Relaxed point defects in Ba2GaNbO6 (P63/mmc)

Each is one defect in a periodic cell, named by the atoms that it adds and removes. Nearby atoms may have rearranged, and its site needn't be the most stable one. Unless it was free, the lattice is the bulk crystal's, which may come from another functional.

K in place of one Ba atom (Ba23Ga12KNb12O72, charge +1), loosely relaxed in r2SCAN:
120
Lattice="8.6205 4.977 0 0 9.9541 0 0 0 18.886" pbc="T T T"
O 5.733 4.973 -0.001
O 1.422 7.471 0.011
O 2.874 9.935 0.036
O 4.308 12.424 0.01
O 7.17 12.448 0.033
Nb 2.827 1.681 1.212
Nb 5.755 6.642 1.216
Nb 8.615 11.564 1.213
O 1.401 0.847 2.291
O 2.901 3.315 2.283
O 1.449 5.83 2.278
O 4.312 5.81 2.28
O 7.166 5.766 2.262
O 0 8.25 2.336
O 5.702 8.299 2.267
O 7.181 10.743 2.29
O 4.272 10.806 2.331
K 0.034 3.337 2.377
Ba 2.856 8.303 2.662
Ba 5.745 13.258 2.659
Ga 5.693 9.936 3.338
Ga 8.576 14.897 3.341
Ga 2.872 4.978 3.439
Ba 2.753 1.81 4.697
O 4.239 4.202 4.716
O 7.333 4.39 4.72
Ba 0.07 6.461 4.694
O 2.881 6.548 4.716
Ba 5.698 6.608 4.696
O 8.28 7.182 4.7
O 7.502 8.539 4.699
O 4.599 9.134 4.72
O 1.26 9.545 4.717
O 6.026 11.251 4.716
O 1.627 4.257 4.765
Ga 2.91 4.999 5.994
Ga 5.686 9.947 6.084
Ga 8.582 14.885 6.082
Ba 2.863 8.312 6.746
Ba 5.754 13.259 6.749
Ba 0.049 3.345 6.98
O 1.4 0.879 7.135
O 4.323 5.816 7.147
O 0.009 8.26 7.106
O 7.209 10.729 7.134
O 4.287 10.808 7.112
O 2.902 3.318 7.174
O 1.453 5.83 7.179
O 7.189 5.796 7.17
O 5.742 8.303 7.165
Nb 2.868 1.669 8.246
Nb 0.006 6.628 8.245
Nb 5.742 6.633 8.238
O 0.004 4.984 9.45
O 5.743 4.978 9.432
O 1.419 7.473 9.439
O 4.308 7.461 9.432
O 7.194 7.471 9.437
O 2.87 9.932 9.396
O 4.308 12.422 9.439
O 7.164 12.449 9.396
O 1.444 2.486 9.452
Ba 2.882 4.981 9.456
Ba 5.743 9.955 9.463
Ba 8.619 14.926 9.464
Nb 2.875 8.295 10.672
Nb 8.617 8.292 10.698
Nb 5.749 13.272 10.672
O 1.43 4.143 11.74
O 4.316 4.142 11.722
O 2.872 6.645 11.728
O 8.617 6.639 11.738
O 1.445 9.13 11.721
O 4.301 9.128 11.722
O 7.183 9.121 11.732
O 5.756 11.62 11.726
O 7.183 14.091 11.723
Ba 2.875 1.659 12.169
Ba 0.002 6.635 12.169
Ba 5.742 6.632 12.169
Ga 2.872 4.975 12.909
Ga 0.002 9.948 12.91
Ga 5.744 9.957 12.909
O 2.874 3.451 14.163
O 1.554 5.737 14.163
O 4.19 5.735 14.166
O 7.298 5.729 14.163
Ba 2.872 8.293 14.182
Ba 8.619 8.292 14.182
O 0.003 8.425 14.163
O 5.74 8.43 14.164
O 1.317 10.711 14.166
O 4.425 10.717 14.163
O 7.064 10.712 14.166
Ba 5.747 13.268 14.181
Ga 2.867 4.973 15.439
Ga 5.738 9.955 15.437
Ga 8.617 14.923 15.438
Ba 2.87 1.657 16.191
Ba 5.737 6.629 16.192
Ba 8.618 11.609 16.191
O 1.418 4.136 16.581
O 4.307 4.134 16.603
O 2.862 6.641 16.598
O 8.613 6.639 16.586
O 1.438 9.125 16.607
O 4.293 9.121 16.598
O 7.18 9.117 16.592
O 5.749 11.616 16.6
O 7.172 14.088 16.598
Nb 5.74 3.314 17.68
Nb 2.866 8.29 17.679
Nb 8.607 8.286 17.653
O 1.453 2.478 18.851
O 0 4.996 18.851
Ba 2.87 4.975 18.883
O 4.302 7.454 18.884
O 7.168 7.456 18.857
Ba 5.734 9.953 18.868
Ba 8.611 14.921 18.869

K in place of one Ba atom (Ba23Ga12KNb12O72, charge +3), loosely relaxed in r2SCAN:
120
Lattice="8.6205 4.977 0 0 9.9541 0 0 0 18.886" pbc="T T T"
Ba 2.876 4.979 0.004
O 5.739 4.97 0.005
O 1.421 7.465 0.012
O 4.301 7.457 0.002
O 2.866 9.94 0.03
O 4.303 12.426 0.012
O 7.168 12.44 0.028
Nb 2.816 1.682 1.209
Nb 5.758 6.644 1.223
Nb 8.612 11.553 1.211
O 1.396 0.849 2.298
K 0.031 3.342 2.323
O 2.886 3.312 2.289
O 1.441 5.82 2.286
O 4.313 5.81 2.292
O 7.174 5.782 2.278
O 5.716 8.298 2.279
O 7.18 10.74 2.299
O 4.262 10.804 2.33
O 8.614 13.219 2.335
Ba 2.862 8.292 2.629
Ba 5.736 13.265 2.634
Ga 5.678 9.959 3.318
Ga 8.593 14.872 3.317
Ga 2.853 4.958 3.425
Ba 2.823 1.76 4.695
O 4.201 4.191 4.719
O 7.348 4.44 4.72
Ba 0.052 6.548 4.697
O 2.847 6.513 4.72
Ba 5.652 6.575 4.695
O 8.305 7.295 4.675
O 7.546 8.51 4.679
O 4.635 9.12 4.72
O 1.268 9.528 4.714
O 6.005 11.265 4.714
O 1.585 4.247 4.767
Ga 2.895 4.98 6.011
Ga 5.675 9.973 6.098
Ga 8.604 14.863 6.097
Ba 2.872 8.301 6.772
Ba 5.752 13.27 6.768
Ba 0.05 3.355 7.042
O 1.403 0.881 7.124
O 4.33 5.819 7.142
O 7.204 5.821 7.148
O 0.007 8.257 7.11
O 5.763 8.307 7.149
O 7.207 10.733 7.126
O 4.28 10.809 7.115
O 2.894 3.319 7.169
O 1.451 5.823 7.175
Nb 5.748 6.639 8.232
Nb 2.861 1.671 8.252
Nb 0.006 6.621 8.251
Ba 2.884 4.983 9.45
O 5.753 4.978 9.424
O 1.423 7.471 9.438
O 4.313 7.468 9.426
O 7.192 7.469 9.45
O 2.87 9.94 9.403
O 4.309 12.425 9.438
O 7.171 12.445 9.406
O 1.447 2.485 9.462
O 0.005 4.989 9.462
Ba 8.619 4.976 9.458
Ba 5.745 9.953 9.459
Nb 2.874 8.296 10.668
Nb 8.614 8.292 10.698
Nb 5.749 13.272 10.667
O 1.428 4.142 11.748
O 4.316 4.146 11.717
O 2.876 6.647 11.73
O 8.62 6.643 11.747
O 1.444 9.129 11.719
O 4.301 9.126 11.727
O 7.183 9.123 11.736
O 5.755 11.624 11.731
O 7.181 14.092 11.727
Ba 0.006 6.635 12.124
Ba 5.746 6.63 12.123
Ba 2.88 11.611 12.124
Ga 2.867 4.98 12.883
Ga 8.614 4.974 12.885
Ga 5.736 9.96 12.885
Ba 5.741 3.316 14.186
O 2.9 3.459 14.162
O 1.565 5.735 14.162
O 4.195 5.712 14.165
O 7.307 5.726 14.162
Ba 2.867 8.294 14.186
Ba 8.612 8.293 14.186
O 0.025 8.432 14.161
O 5.763 8.437 14.163
O 1.321 10.687 14.165
O 4.434 10.713 14.161
O 7.066 10.69 14.165
Ga 2.86 4.976 15.464
Ga 8.608 4.97 15.461
Ga 5.728 9.957 15.462
Ba 5.738 6.626 16.246
Ba 2.872 11.607 16.241
Ba 8.619 11.607 16.242
O 1.414 4.133 16.574
O 4.303 4.136 16.607
O 2.862 6.641 16.595
O 8.613 6.639 16.578
O 1.434 9.122 16.607
O 4.289 9.117 16.593
O 7.177 9.118 16.59
O 5.743 11.617 16.595
O 7.168 14.086 16.592
Nb 5.736 3.313 17.687
Nb 2.863 8.288 17.687
Nb 8.602 8.285 17.652
O 1.45 2.477 18.846
O -0.001 4.994 18.846
O 7.166 7.452 18.851
Ba 5.726 9.95 18.872
Ba 8.606 14.915 18.872

K in place of one Ba atom (Ba23Ga12KNb12O72, charge +2, atomic moments summing to 0.8 μB), loosely relaxed in r2SCAN:
120
Lattice="8.6205 4.977 0 0 9.9541 0 0 0 18.886" pbc="T T T"
Ba 2.878 4.983 -0.001
O 5.739 4.972 0.014
O 1.419 7.468 0.024
O 4.299 7.465 0.017
O 2.862 9.939 0.04
O 4.302 12.429 0.025
O 7.161 12.441 0.042
Nb 2.813 1.685 1.194
Nb 5.758 6.647 1.216
Nb 8.609 11.553 1.196
O 1.395 0.846 2.299
K 0.036 3.335 2.262
O 2.878 3.312 2.288
O 1.435 5.82 2.282
O 4.311 5.81 2.293
O 7.175 5.786 2.284
O 5.725 8.302 2.29
O 7.18 10.737 2.305
O 4.259 10.807 2.339
O 8.61 13.22 2.342
Ba 5.73 3.319 2.614
Ba 2.863 8.288 2.613
Ga 5.67 9.976 3.31
Ga 8.596 14.865 3.312
Ga 2.825 4.958 3.433
O 7.658 8.427 4.645
Ba 2.822 1.766 4.69
O 4.199 4.192 4.714
O 7.343 4.458 4.716
O 2.856 6.533 4.714
Ba 0.067 6.56 4.691
Ba 5.602 6.555 4.688
O 8.337 7.249 4.654
O 4.673 9.106 4.716
O 1.276 9.518 4.709
O 6.01 11.283 4.709
O 1.564 4.235 4.77
Ga 2.873 4.986 5.997
Ga 5.67 9.993 6.098
Ga 8.611 14.851 6.095
Ba 5.747 3.324 6.767
Ba 2.878 8.299 6.766
O 1.406 0.878 7.117
Ba 0.058 3.348 7.064
O 4.329 5.82 7.131
O 7.209 5.825 7.131
O 0.008 8.254 7.096
O 5.781 8.308 7.125
O 7.213 10.73 7.111
O 4.28 10.812 7.101
O 2.89 3.319 7.168
O 1.45 5.823 7.174
Nb 5.749 6.639 8.229
Nb 2.865 1.674 8.26
Nb 0.007 6.623 8.259
O 1.446 2.487 9.448
O 0.003 4.985 9.445
O 5.757 4.979 9.404
O 1.423 7.476 9.422
O 4.315 7.476 9.401
O 7.196 7.472 9.434
O 2.871 9.939 9.387
O 4.313 12.427 9.42
O 7.169 12.447 9.386
Ba 2.892 4.989 9.451
Ba 8.619 4.975 9.46
Ba 5.745 9.953 9.46
Nb 2.877 8.298 10.674
Nb 8.614 8.29 10.712
Nb 5.752 13.273 10.674
O 1.431 4.146 11.733
O 4.32 4.146 11.708
O 2.878 6.647 11.714
O 8.618 6.64 11.737
O 1.449 9.128 11.712
O 4.304 9.128 11.714
O 7.184 9.122 11.731
O 5.755 11.623 11.717
O 7.184 14.093 11.714
Ba 2.875 1.66 12.181
Ba 0.002 6.635 12.181
Ba 5.743 6.632 12.181
Ga 2.872 4.975 12.913
Ga 0.001 9.948 12.917
Ga 5.744 9.956 12.916
O 2.874 3.45 14.163
O 1.553 5.738 14.163
O 4.189 5.734 14.166
O 7.296 5.727 14.165
Ba 2.871 8.291 14.191
Ba 8.617 8.291 14.185
O 0 8.423 14.163
O 5.737 8.429 14.164
O 1.317 10.708 14.167
O 4.422 10.716 14.162
O 7.061 10.714 14.167
Ba 5.744 13.268 14.191
Ga 2.866 4.972 15.439
Ga 5.734 9.954 15.437
Ga 8.615 14.919 15.437
Ba 5.732 6.627 16.198
Ba 2.869 11.608 16.196
Ba 8.615 11.61 16.197
O 1.415 4.136 16.583
O 4.304 4.136 16.612
O 2.861 6.64 16.607
O 8.61 6.637 16.584
O 1.434 9.121 16.612
O 4.288 9.119 16.603
O 7.176 9.117 16.59
O 5.741 11.616 16.606
O 7.168 14.086 16.602
Nb 8.6 8.285 17.638
Nb 5.736 3.314 17.679
Nb 2.864 8.289 17.679
O 1.449 2.477 18.849
O 8.615 9.975 18.848
O 7.164 7.456 18.855
Ba 5.722 9.951 18.865
Ba 8.604 14.914 18.865

K in place of one Ba atom (Ba23Ga12KNb12O72, atomic moments summing to 0.9 μB), loosely relaxed in r2SCAN:
120
Lattice="8.6205 4.977 0 0 9.9541 0 0 0 18.886" pbc="T T T"
O 1.437 2.486 0.002
O 4.308 2.489 0
O 0 4.974 0.003
Ba 2.874 4.977 0.005
O 5.748 4.974 0.001
O 1.437 7.462 0
O 4.309 7.467 0.002
O 7.182 7.462 0.002
Ba 0 9.951 0.005
O 2.871 9.951 0.001
Ba 5.747 9.953 0.005
O 7.18 12.439 0.002
Nb 2.864 1.663 1.211
Nb 5.754 6.64 1.21
Nb 8.619 11.603 1.209
O 2.873 3.31 2.294
O 1.434 5.807 2.286
O 4.318 5.811 2.292
O 7.181 5.806 2.286
O 0 8.283 2.29
O 5.746 8.287 2.293
O 1.442 10.786 2.295
O 4.304 10.786 2.283
O 7.189 10.786 2.295
Ba 5.745 3.318 2.688
Ba 2.872 8.294 2.689
Ba 8.617 8.295 2.688
Ga 2.878 4.977 3.445
Ga 0.001 9.948 3.445
Ga 5.746 9.954 3.445
O 1.55 4.223 4.719
O 4.19 4.217 4.719
O 7.295 4.219 4.719
O 2.864 6.501 4.719
O 8.608 6.497 4.719
Ba 0.001 6.633 4.72
Ba 5.748 6.634 4.718
O 1.314 9.191 4.719
O 4.42 9.2 4.719
O 7.059 9.194 4.719
O 5.733 11.477 4.719
Ba 2.873 11.611 4.72
Ga 2.879 4.977 5.993
Ga 0.002 9.947 5.994
Ga 5.746 9.953 5.993
Ba 5.745 3.317 6.749
Ba 2.871 8.294 6.749
Ba 8.619 8.295 6.751
O 2.874 3.31 7.145
O 4.319 5.811 7.145
O 0 8.283 7.148
O 5.746 8.287 7.144
O 1.442 10.785 7.143
O 7.189 10.785 7.143
O 1.434 5.807 7.153
O 7.18 5.806 7.152
O 4.304 10.785 7.156
Nb 2.865 1.662 8.227
Nb -0.001 6.626 8.229
Nb 5.754 6.64 8.229
O 1.434 2.489 9.436
O 4.306 2.489 9.44
O -0.001 4.976 9.438
Ba 2.875 4.977 9.434
O 5.747 4.975 9.438
O 1.436 7.463 9.44
O 4.307 7.469 9.435
O 7.181 7.463 9.438
Ba 0 9.952 9.434
O 2.869 9.953 9.44
Ba 5.748 9.953 9.434
O 7.179 12.441 9.435
Nb 0.001 3.317 10.702
Nb 2.874 8.294 10.66
Nb 5.747 13.271 10.66
O 0.003 1.649 11.715
O 1.444 4.147 11.717
O 4.316 4.151 11.726
O 2.886 6.644 11.731
O 1.435 9.115 11.726
O 4.299 9.125 11.731
O 7.172 9.13 11.709
O 5.74 11.62 11.73
O 7.181 14.084 11.732
Ba 2.858 1.668 12.144
Ba 0.007 6.596 12.153
Ba 5.783 6.648 12.154
Ga 2.866 4.984 12.886
Ga 8.61 4.979 12.885
Ga 5.74 9.957 12.889
O 2.939 3.471 14.163
O 4.22 5.718 14.163
O 7.298 5.689 14.162
O 1.594 5.767 14.163
Ba 2.882 8.292 14.162
K 8.615 8.297 14.162
O 0.032 8.416 14.163
O 5.727 8.444 14.163
O 1.336 10.648 14.163
O 4.416 10.723 14.162
O 7.044 10.729 14.163
Ba 5.75 13.265 14.162
Ga 2.866 4.984 15.441
Ga 8.609 4.979 15.441
Ga 5.739 9.958 15.436
Ba 2.858 1.668 16.181
Ba 0.007 6.597 16.173
Ba 5.782 6.648 16.17
O 0.002 1.65 16.61
O 1.444 4.147 16.608
O 4.316 4.151 16.6
O 2.886 6.644 16.595
O 1.435 9.116 16.6
O 4.299 9.125 16.594
O 7.172 9.129 16.617
O 5.739 11.62 16.595
O 7.181 14.085 16.593
Nb 0 3.317 17.623
Nb 5.747 3.317 17.665
Nb 2.873 8.295 17.665

K in place of one Ba atom (Ba55Ga28KNb28O168, charge -1), relaxed in r2SCAN:
280
Lattice="-11.494 -9.9541 0 -14.3675 4.977 0 0 0 -18.886" pbc="T T T"
O -10.046 -7.436 -18.882
Ba -8.624 -4.984 -18.883
O -12.933 -2.484 -18.883
O -10.056 -2.484 -18.884
O -7.187 -2.486 -18.884
O -4.315 -2.487 -18.881
Ba -11.499 0.007 -18.883
Ba -5.738 0.002 -18.884
O -15.821 2.469 -18.883
O -12.917 2.468 -18.884
O -10.056 2.489 -18.879
Nb -14.332 -8.315 -17.675
Nb -23.023 -3.339 -17.675
Nb -17.241 -3.317 -17.673
Nb -11.495 -3.329 -17.677
Nb -5.738 -3.312 -17.677
Nb -14.368 1.699 -17.675
Nb -8.63 1.666 -17.677
O -12.945 -9.116 -16.576
O -20.112 -6.641 -16.592
O -14.369 -6.645 -16.597
O -8.618 -6.646 -16.596
O -24.41 -4.14 -16.575
O -21.559 -4.141 -16.599
O -18.67 -4.144 -16.595
O -15.811 -4.142 -16.595
O -12.926 -4.143 -16.593
O -10.063 -4.144 -16.593
O -7.175 -4.141 -16.597
O -17.243 -1.666 -16.595
O -11.493 -1.668 -16.596
O -5.748 -1.665 -16.592
O -18.684 0.832 -16.593
O -15.795 0.833 -16.598
O -12.942 0.833 -16.597
O -10.051 0.833 -16.592
O -7.194 0.835 -16.597
O -4.302 0.837 -16.597
O -14.368 3.302 -16.574
Ba -17.232 -6.643 -16.199
Ba -11.494 -6.642 -16.196
Ba -20.125 -1.662 -16.199
Ba -8.621 -1.659 -16.192
Ba -2.87 -1.655 -16.196
Ba -14.365 -1.649 -16.199
Ba -11.498 3.321 -16.196
Ga 0 0 -15.451
Ga -20.116 -4.973 -15.438
Ga -14.369 -4.982 -15.438
Ga -8.617 -4.981 -15.439
Ga -17.237 0.001 -15.438
Ga -11.498 -0.002 -15.438
Ga -5.746 0.005 -15.438
O -11.493 -8.429 -14.166
Ba -14.369 -8.293 -14.175
O -21.434 -5.739 -14.164
O -18.793 -5.738 -14.166
O -15.69 -5.738 -14.163
O -13.048 -5.738 -14.163
O -9.939 -5.739 -14.164
O -7.298 -5.738 -14.162
O -20.112 -3.451 -14.164
O -14.368 -3.452 -14.167
O -8.618 -3.452 -14.165
Ba -22.986 -3.317 -14.175
Ba -17.241 -3.318 -14.173
Ba -11.495 -3.319 -14.175
Ba -5.746 -3.319 -14.174
O -18.561 -0.763 -14.166
O -15.921 -0.765 -14.163
O -12.815 -0.765 -14.162
O -10.175 -0.764 -14.165
O -7.069 -0.76 -14.165
O -4.428 -0.761 -14.164
O -1.321 -0.761 -14.165
O -17.241 1.524 -14.164
O -11.494 1.523 -14.165
O -5.749 1.527 -14.162
Ba -14.368 1.656 -14.174
Ba -8.62 1.661 -14.174
O -13.047 4.214 -14.165
Ga -20.111 -4.976 -12.902
Ga -14.37 -4.974 -12.902
Ga -8.619 -4.974 -12.901
Ga -17.243 -0.003 -12.902
Ga -11.493 -0.002 -12.901
Ga -5.75 0.001 -12.901
Ga 0 0 -12.909
Ba -11.494 -6.637 -12.151
Ba -2.872 -1.658 -12.151
Ba -11.495 3.319 -12.15
Ba -17.24 -6.636 -12.148
Ba -20.115 -1.659 -12.149
Ba -14.368 -1.658 -12.149
Ba -8.621 -1.659 -12.149
O -12.936 -9.121 -11.732
O -20.114 -6.642 -11.731
O -14.368 -6.642 -11.731
O -8.62 -6.642 -11.731
O -24.419 -4.143 -11.732
O -21.556 -4.143 -11.732
O -18.671 -4.144 -11.732
O -15.81 -4.143 -11.732
O -12.925 -4.143 -11.732
O -10.063 -4.143 -11.732
O -7.178 -4.143 -11.731
O -17.242 -1.666 -11.731
O -11.494 -1.665 -11.73
O -5.747 -1.666 -11.732
O -18.684 0.832 -11.732
O -15.798 0.832 -11.732
O -12.936 0.833 -11.731
O -10.051 0.834 -11.732
O -7.19 0.833 -11.731
O -4.305 0.834 -11.732
O -14.368 3.312 -11.731
Nb -14.367 -8.296 -10.662
Nb -22.989 -3.318 -10.662
Nb -17.241 -3.318 -10.66
Nb -11.494 -3.318 -10.66
Nb -5.747 -3.318 -10.66
Nb -14.367 1.66 -10.662
Nb -8.621 1.66 -10.66
O -15.804 -7.465 -9.441
O -12.931 -7.465 -9.442
O -10.057 -7.465 -9.442
O -22.988 -4.977 -9.443
Ba -20.115 -4.976 -9.443
O -17.241 -4.977 -9.443
Ba -14.367 -4.978 -9.443
O -11.494 -4.977 -9.444
Ba -8.622 -4.977 -9.442
O -5.747 -4.977 -9.442
O -21.551 -2.488 -9.441
O -18.677 -2.488 -9.442
O -15.804 -2.488 -9.443
O -12.931 -2.488 -9.442
O -10.057 -2.488 -9.442
O -7.184 -2.488 -9.442
O -4.31 -2.488 -9.444
Ba -17.24 0.001 -9.442
O -14.368 0 -9.441
Ba -11.494 0.001 -9.442
O -8.62 0 -9.442
Ba -5.746 0 -9.443
O -2.874 -0.001 -9.443
Ba 0 0.001 -9.443
O -15.804 2.488 -9.442
O -12.93 2.489 -9.442
O -10.057 2.489 -9.443
O -7.184 2.489 -9.442
Nb -17.241 -6.636 -8.225
Nb -11.494 -6.637 -8.223
Nb -20.115 -1.659 -8.225
Nb -14.367 -1.658 -8.225
Nb -8.62 -1.659 -8.225
Nb -2.873 -1.659 -8.223
Nb -11.494 3.319 -8.222
O -11.494 -8.288 -7.153
O -21.556 -5.81 -7.154
O -18.672 -5.809 -7.154
O -15.811 -5.81 -7.153
O -12.925 -5.809 -7.153
O -10.064 -5.809 -7.153
O -7.178 -5.809 -7.153
O -20.115 -3.311 -7.153
O -14.368 -3.311 -7.154
O -8.62 -3.311 -7.153
O -18.684 -0.833 -7.154
O -15.798 -0.833 -7.153
O -12.936 -0.833 -7.153
O -10.052 -0.833 -7.153
O -7.19 -0.832 -7.153
O -4.305 -0.833 -7.154
O -1.443 -0.832 -7.154
O -17.241 1.666 -7.154
O -11.493 1.666 -7.154
O -5.748 1.666 -7.153
O -12.925 4.145 -7.154
Ba -14.366 -8.296 -6.734
Ba -22.989 -3.318 -6.734
Ba -17.241 -3.318 -6.736
Ba -11.494 -3.318 -6.736
Ba -5.747 -3.317 -6.737
Ba -14.367 1.661 -6.735
Ba -8.621 1.66 -6.736
Ga -20.112 -4.977 -5.984
Ga -14.369 -4.974 -5.984
Ga -8.619 -4.974 -5.983
Ga -17.243 -0.002 -5.984
Ga -11.492 -0.002 -5.983
Ga -5.75 0 -5.983
Ga 0 0 -5.976
O -12.814 -9.19 -4.719
Ba -17.241 -6.636 -4.71
Ba -11.494 -6.633 -4.709
O -20.113 -6.503 -4.723
O -14.367 -6.499 -4.721
O -8.62 -6.5 -4.722
O -24.54 -4.215 -4.719
O -21.433 -4.216 -4.72
O -18.793 -4.216 -4.72
O -15.686 -4.212 -4.72
O -13.046 -4.211 -4.723
O -9.941 -4.212 -4.722
O -7.301 -4.213 -4.718
Ba -20.116 -1.658 -4.71
Ba -14.366 -1.658 -4.711
Ba -8.621 -1.658 -4.713
Ba -2.876 -1.659 -4.71
O -17.244 -1.525 -4.721
O -11.493 -1.524 -4.719
O -5.75 -1.526 -4.722
O -18.564 0.762 -4.722
O -15.922 0.762 -4.721
O -12.814 0.763 -4.721
O -10.171 0.762 -4.721
O -7.068 0.762 -4.718
O -4.427 0.763 -4.722
Ba -11.492 3.318 -4.711
O -14.369 3.452 -4.721
Ga -20.115 -4.982 -3.447
Ga -14.362 -4.976 -3.447
Ga -8.625 -4.977 -3.447
Ga -17.245 0.003 -3.447
Ga -11.492 0.004 -3.447
Ga -5.744 -0.003 -3.447
Ga 0 0 -3.434
Ba -14.362 -8.297 -2.689
Ba -22.993 -3.32 -2.689
Ba -17.241 -3.318 -2.693
Ba -11.496 -3.329 -2.686
Ba -5.737 -3.314 -2.686
Ba -14.369 1.664 -2.689
Ba -8.627 1.667 -2.686
O -11.493 -8.278 -2.308
O -21.559 -5.814 -2.289
O -18.669 -5.81 -2.289
O -15.81 -5.808 -2.293
O -12.921 -5.809 -2.289
O -10.066 -5.809 -2.288
O -7.178 -5.807 -2.292
O -20.114 -3.311 -2.292
O -14.368 -3.307 -2.287
O -8.619 -3.309 -2.289
O -18.686 -0.835 -2.289
O -15.8 -0.834 -2.293
O -12.935 -0.834 -2.292
O -10.051 -0.835 -2.29
O -7.192 -0.832 -2.29
O -4.304 -0.836 -2.288
O -1.452 -0.837 -2.31
O -17.243 1.67 -2.287
O -11.492 1.668 -2.286
O -5.748 1.666 -2.291
O -12.917 4.138 -2.311
Nb -11.493 -6.677 -1.21
Nb -17.231 -6.641 -1.208
Nb -20.125 -1.663 -1.208
Nb -8.621 -1.658 -1.212
Nb -14.367 -1.647 -1.208
Nb -2.839 -1.639 -1.21
Nb -11.529 3.338 -1.21
O -18.68 -7.463 0
O -15.811 -7.459 0
O -12.945 -7.438 0.001
O -22.962 -4.97 -0.004
Ba -20.124 -4.977 -0.002
O -17.243 -4.972 -0.001
Ba -14.362 -4.984 -0.001
O -11.495 -4.966 0
O -5.747 -4.973 -0.001
O -21.546 -2.483 -0.001
O -18.676 -2.486 0.001
O -15.806 -2.488 0.001
Ba -17.237 0.009 -0.001
O -14.37 0 -0.006
O -8.621 0.002 -0.001
O -2.902 0.006 -0.003
K 0 0 0
